Relaxed crystal structures

KSc4O6 (P21/m), relaxed in r2SCAN:
{"group": "P2_1/m", "cell": {"a": 5.481, "b": 6.326, "c": 9.182, "beta": 102.32}, "sites": [["K", "2e", 0.3032, 0.25, 0.5031], ["Sc", "4f", 0.7216, 0.0019, 0.1547], ["Sc", "2e", 0.22, 0.25, 0.1447], ["Sc", "2e", 0.7813, 0.25, 0.8442], ["O", "2a", 0, 0, 0], ["O", "2e", 0.5035, 0.25, -0.0008], ["O", "4f", 0.4266, 0.001, 0.2592], ["O", "2e", 0.9289, 0.25, 0.2532], ["O", "2e", 0.0804, 0.25, 0.7426]]}

KTi4O6 (P21/m), relaxed in r2SCAN:
{"group": "P2_1/m", "cell": {"a": 5.189, "b": 6.029, "c": 9.04, "beta": 102.36}, "sites": [["K", "2e", 0.2885, 0.25, 0.5023], ["Ti", "4f", 0.6941, 0.0158, 0.141], ["Ti", "2e", 0.2442, 0.25, 0.1355], ["Ti", "2e", 0.7983, 0.25, 0.8451], ["O", "2a", 0, 0, 0], ["O", "2e", 0.5141, 0.25, -0.015], ["O", "4f", 0.4224, -0.0016, 0.2653], ["O", "2e", 0.927, 0.25, 0.2438], ["O", "2e", 0.0875, 0.25, 0.7506]]}

KB4O6 (R-3), relaxed in r2SCAN:
{"group": "R-3", "cell": {"a": 6.745, "c": 18.478}, "sites": [["K", "6c", 0, 0, 0.2149], ["B", "6c", 0, 0, 0.0472], ["B", "18f", 0.2597, 0.431, 0.076], ["O", "18f", 0.2024, 0.211, 0.0782], ["O", "18f", 0.4041, 0.8962, 0.0764]]}

CsB4O6 (R-3), relaxed in r2SCAN:
{"group": "R-3", "cell": {"a": 6.807, "c": 21.523}, "sites": [["Cs", "6c", 0, 0, 0.2038], ["B", "6c", 0, 0, 0.0406], ["B", "18f", 0.2576, 0.4324, 0.0624], ["O", "18f", 0.1969, 0.2134, 0.0669], ["O", "18f", 0.4061, 0.8947, 0.0627]]}

TlB4O6 (R-3), relaxed in r2SCAN:
{"group": "R-3", "cell": {"a": 6.758, "c": 20.159}, "sites": [["Tl", "6c", 0, 0, 0.2098], ["B", "6c", 0, 0, 0.0433], ["B", "18f", 0.2592, 0.4312, 0.0683], ["O", "18f", 0.2013, 0.2115, 0.0712], ["O", "18f", 0.4045, 0.8958, 0.0687]]}

InB4O6 (R-3), relaxed in r2SCAN:
{"group": "R-3", "cell": {"a": 6.712, "c": 20.819}, "sites": [["In", "6c", 0, 0, 0.2149], ["B", "6c", 0, 0, 0.042], ["B", "18f", 0.2607, 0.4301, 0.067], ["O", "18f", 0.2058, 0.2102, 0.0686], ["O", "18f", 0.4032, 0.8972, 0.0677]]}

CsB4O6 (P-3), relaxed in r2SCAN:
{"group": "P-3", "cell": {"a": 6.777, "c": 7.589}, "sites": [["Cs", "2d", "2/3", "1/3", 0.3644], ["B", "2c", 0, 0, 0.1154], ["B", "6g", 0.2585, 0.4307, 0.1774], ["O", "6g", 0.2009, 0.2124, 0.1874], ["O", "6g", 0.4048, 0.8953, 0.1803]]}

KB4O6 (P-3), relaxed in r2SCAN:
{"group": "P-3", "cell": {"a": 6.733, "c": 6.663}, "sites": [["K", "2d", "2/3", "1/3", 0.304], ["B", "2c", 0, 0, 0.1315], ["B", "6g", 0.2595, 0.429, 0.2164], ["O", "6g", 0.2057, 0.2109, 0.2128], ["O", "6g", 0.4033, 0.8962, 0.2224]]}

CsB4O6 (Pbam), relaxed in r2SCAN:
{"group": "Pbam", "cell": {"a": 8.526, "b": 16.882, "c": 4.68}, "sites": [["Cs", "4h", 0.4699, 0.1222, 0.5], ["B", "4g", 0.1293, 0.0833, 0], ["B", "4g", 0.9096, 0.1808, 0], ["B", "4g", 0.1693, 0.2335, 0], ["B", "4h", 0.0924, 0.0236, 0.5], ["O", "4g", 0.9634, 0.1071, 0], ["O", "4g", 0.2311, 0.161, 0], ["O", "4g", 1.0081, 0.2464, 0], ["O", "4g", 0.7502, 0.1954, 0], ["O", "8i", 0.1734, 0.0426, 0.2562]]}

CsB4O6 (R-3c), relaxed in r2SCAN:
{"group": "R-3c", "cell": {"a": 6.806, "c": 43.043}, "sites": [["Cs", "12c", 0, 0, 0.1019], ["B", "12c", 0, 0, 0.0203], ["B", "36f", 0.7423, 0.5676, 0.0311], ["O", "36f", 0.803, 0.7866, 0.0334], ["O", "36f", 0.5939, 0.1053, 0.0313]]}

CsB4O6 (P21/c), relaxed in r2SCAN:
{"group": "P2_1/a", "cell": {"a": 8.313, "b": 16.018, "c": 4.681, "beta": 102.28}, "sites": [["Cs", "4e", 0.5405, 0.1081, 0.7177], ["B", "4e", 0.1539, 0.0801, 0.0675], ["B", "4e", 0.9516, 0.1784, 1.1757], ["B", "4e", 0.219, 0.2288, 1.2105], ["B", "4e", 0.1031, 0.0192, 0.5426], ["O", "4e", 0.9843, 0.1129, 0.021], ["O", "4e", 0.2709, 0.1573, 0.1128], ["O", "4e", 0.0716, 0.2347, 1.3035], ["O", "4e", 0.7941, 0.1945, 1.2087], ["O", "4e", 0.1956, 0.0311, 0.3334], ["O", "4e", 0.1885, 0.0374, 0.8188]]}
